Relaxed surfaces of TbRhP (P-6m2)

Miller indices refer to the conventional cell with roughly a = 4.0 Å, c = 3.8 Å. A slab's termination, or an adsorbate's site, needn't be the most stable one. Unless it was free, the lattice is the bulk crystal's, which may come from another functional.

A (10-11) slab with C added as an adsorbate (1 C, 6 P, 6 Rh and 6 Tb atoms), relaxed in RPBE with the first 10 atoms held:
19
Lattice="2.0437 5.3354 0 -6.131 5.3354 0 0 0 21.5599" pbc="T T F"
P -2.044 5.294 6.597
P -4.087 10.629 6.597
Tb 0 3.081 7.042
Tb -2.044 8.417 7.042
Rh -4.087 6.153 7.2
Rh 0 6.153 7.2
P -2.044 2.276 9.089
P -4.087 7.612 9.089
Tb 0 0 9.53
Tb -2.044 5.335 9.53
Rh -2.033 8.338 10.048
Rh -0.016 3.111 10.05
P -4.078 4.713 11.516
P -0.014 4.716 11.907
Tb -1.994 2.302 12.004
Tb -4.134 7.796 12.011
Rh -5.98 5.387 12.729
Rh -2.205 5.363 12.735
C -4.092 5.601 13.263

A (10-11) slab with C added as an adsorbate (1 C, 6 P, 6 Rh and 6 Tb atoms), relaxed in RPBE with the first 10 atoms held:
19
Lattice="2.0437 5.3354 0 -6.131 5.3354 0 0 0 21.5599" pbc="T T F"
Rh -2.044 5.243 6.478
Rh -4.087 10.578 6.478
Tb -2.044 2.272 7.121
Tb -4.087 7.607 7.121
P -4.087 4.677 7.362
P 0 4.677 7.362
Rh 0 3.059 9.089
Rh -2.044 8.394 9.089
Tb 0 0 9.53
Tb -2.044 5.335 9.53
P -4.081 7.543 9.981
P -2.043 2.223 10.063
Rh -0.153 6.003 11.927
Rh -4.076 6.112 11.888
Tb 0.033 2.858 12.026
Tb -2.075 8.45 11.98
C -2.138 5.989 12.237
P -4.112 10.508 12.418
P -1.783 4.688 13.357

A (10-11) slab with C added as an adsorbate (1 C, 6 P, 6 Rh and 6 Tb atoms), relaxed in RPBE with the first 10 atoms held:
19
Lattice="2.0437 5.3354 0 -6.131 5.3354 0 0 0 21.5599" pbc="T T F"
Rh -2.044 5.243 6.478
Rh -4.087 10.578 6.478
Tb -2.044 2.272 7.121
Tb -4.087 7.607 7.121
P -4.087 4.677 7.362
P 0 4.677 7.362
Rh 0 3.059 9.089
Rh -2.044 8.394 9.089
Tb 0 0 9.53
Tb -2.044 5.335 9.53
P -2.046 2.161 10.009
P -4.084 7.633 10.11
Rh -0.118 6.116 11.941
Tb -0.092 3.151 11.993
C -1.976 4.925 12.039
Rh -3.996 6.19 11.979
Tb -1.934 8.654 11.973
P -0.013 0.178 12.477
P -2.094 6.029 13.416

A (10-11) slab (6 P, 6 Rh and 6 Tb atoms), relaxed in RPBE with the first 10 atoms held:
18
Lattice="2.0437 5.3354 0 -6.131 5.3354 0 0 0 21.5599" pbc="T T F"
Rh -2.044 5.243 6.478
Rh -4.087 10.578 6.478
Tb -2.044 2.272 7.121
Tb -4.087 7.607 7.121
P -4.087 4.677 7.362
P 0 4.677 7.362
Rh 0 3.059 9.089
Rh -2.044 8.394 9.089
Tb 0 0 9.53
Tb -2.044 5.335 9.53
P -2.043 2.243 10.064
P -4.087 7.579 10.064
Rh -4.09 6.092 11.9
Rh -0.003 6.092 11.901
Tb 0.002 3.043 12.055
Tb -2.041 8.378 12.054
P -2.047 5.252 12.493
P -4.09 10.59 12.493
